Relaxed structures: NbAu5

In NbAu5, a fraction x of the Nb atoms was replaced by V. Every composition used one cell of 12 atoms with 2 of these sites, and the atoms and the lattice relaxed.

NbAu5 (P2/m), relaxed in r2SCAN (our DFT code):
{"group": "P2/m", "cell": {"a": 4.391, "b": 4.005, "c": 6.405, "beta": 110.01}, "sites": [["Au", "1e", 0.5, 0.5, 0], ["Au", "2m", 0.3371, 0, 0.6736], ["Au", "2n", 0.1635, 0.5, 0.3278], ["Nb", "1a", 0, 0, 0]]}

NbAu5 (P2/m), relaxed in PBEsol (our DFT code):
{"group": "P2/m", "cell": {"a": 4.306, "b": 3.978, "c": 6.38, "beta": 109.71}, "sites": [["Au", "1e", 0.5, 0.5, 0], ["Au", "2m", 0.3369, 0, 0.6736], ["Au", "2n", 0.1642, 0.5, 0.3289], ["Nb", "1a", 0, 0, 0]]}

NbAu5 (P2/m), relaxed in optPBE-vdW (VASP):
{"group": "P2/m", "cell": {"a": 4.441, "b": 4.07, "c": 6.459, "beta": 110.09}, "sites": [["Au", "1e", 0.5, 0.5, 0], ["Au", "2m", 0.3374, 0, 0.6745], ["Au", "2n", 0.163, 0.5, 0.3266], ["Nb", "1a", 0, 0, 0]]}

NbAu5 (P2/m), relaxed in HSE06 (our DFT code):
{"group": "P2/m", "cell": {"a": 4.369, "b": 3.969, "c": 6.455, "beta": 109.74}, "sites": [["Au", "1e", 0.5, 0.5, 0], ["Au", "2m", 0.337, 0, 0.6733], ["Au", "2n", 0.163, 0.5, 0.3272], ["Nb", "1a", 0, 0, 0]]}

NbAu5 (P2/m), relaxed in HISS (our DFT code):
{"group": "P2/m", "cell": {"a": 4.345, "b": 3.958, "c": 6.467, "beta": 109.56}, "sites": [["Au", "1e", 0.5, 0.5, 0], ["Au", "2m", 0.3368, 0, 0.6723], ["Au", "2n", 0.1625, 0.5, 0.3271], ["Nb", "1a", 0, 0, 0]]}

NbVAu10 (C2/m), spin-polarized, not the ground state, relaxed in PBEsol (our DFT code):
{"group": "C2/m", "cell": {"a": 8.431, "b": 8.004, "c": 6.372, "beta": 109.39}, "sites": [["Au", "4e", 0.25, 0.25, 0], ["Au", "4i", 0.1673, 0, 0.6737], ["Au", "4i", 0.1696, 0.5, 0.6729], ["Au", "8j", 0.0814, 0.2493, 0.3261], ["Nb", "2b", 0, 0.5, 0], ["V", "2a", 0, 0, 0]]}

NbVAu10 (C2/m), spin-polarized, not the ground state, relaxed in optPBE-vdW (VASP):
{"group": "C2/m", "cell": {"a": 8.653, "b": 8.169, "c": 6.508, "beta": 109.51}, "sites": [["Au", "4e", 0.25, 0.25, 0], ["Au", "4i", 0.1679, 0, 0.6731], ["Au", "4i", 0.1695, 0.5, 0.6744], ["Au", "8j", 0.0809, 0.2494, 0.3244], ["Nb", "2b", 0, 0.5, 0], ["V", "2a", 0, 0, 0]]}

NbVAu10 (C2/m), spin-polarized, not the ground state, relaxed in HSE06 (our DFT code):
{"group": "C2/m", "cell": {"a": 8.405, "b": 8.137, "c": 6.522, "beta": 108.89}, "sites": [["Au", "4e", 0.25, 0.25, 0], ["Au", "4i", 0.1688, 0, 0.669], ["Au", "4i", 0.1691, 0.5, 0.677], ["Au", "8j", 0.0814, 0.2499, 0.329], ["Nb", "2b", 0, 0.5, 0], ["V", "2a", 0, 0, 0]]}

NbVAu10 (C2/m), spin-polarized, not the ground state, relaxed in HISS (our DFT code) (doubtful):
{"group": "C2/m", "cell": {"a": 8.352, "b": 8.192, "c": 6.529, "beta": 108.82}, "sites": [["Au", "4e", 0.25, 0.25, 0], ["Au", "4i", 0.1684, 0.5, 0.6771], ["Au", "4i", 0.1689, 0, 0.6687], ["Au", "8j", 0.0821, 0.2499, 0.3311], ["Nb", "2b", 0, 0.5, 0], ["V", "2a", 0, 0, 0]]}

VAu5 (P2/m), spin-polarized, relaxed in PBEsol (our DFT code):
{"group": "P2/m", "cell": {"a": 4.133, "b": 4.008, "c": 6.366, "beta": 108.9}, "sites": [["Au", "1e", 0.5, 0.5, 0], ["Au", "2m", 0.3369, 0, 0.6734], ["Au", "2n", 0.1619, 0.5, 0.3243], ["V", "1a", 0, 0, 0]]}

VAu5 (P2/m), spin-polarized, relaxed in optPBE-vdW (VASP):
{"group": "P2/m", "cell": {"a": 4.237, "b": 4.098, "c": 6.511, "beta": 108.97}, "sites": [["Au", "1e", 0.5, 0.5, 0], ["Au", "2m", 0.3368, 0, 0.6732], ["Au", "2n", 0.1612, 0.5, 0.3227], ["V", "1a", 0, 0, 0]]}

VAu5 (P2/m), spin-polarized, relaxed in HSE06 (our DFT code):
{"group": "P2/m", "cell": {"a": 4.129, "b": 4.092, "c": 6.518, "beta": 108.4}, "sites": [["Au", "1e", 0.5, 0.5, 0], ["Au", "2m", 0.3364, 0, 0.6732], ["Au", "2n", 0.164, 0.5, 0.3279], ["V", "1a", 0, 0, 0]]}
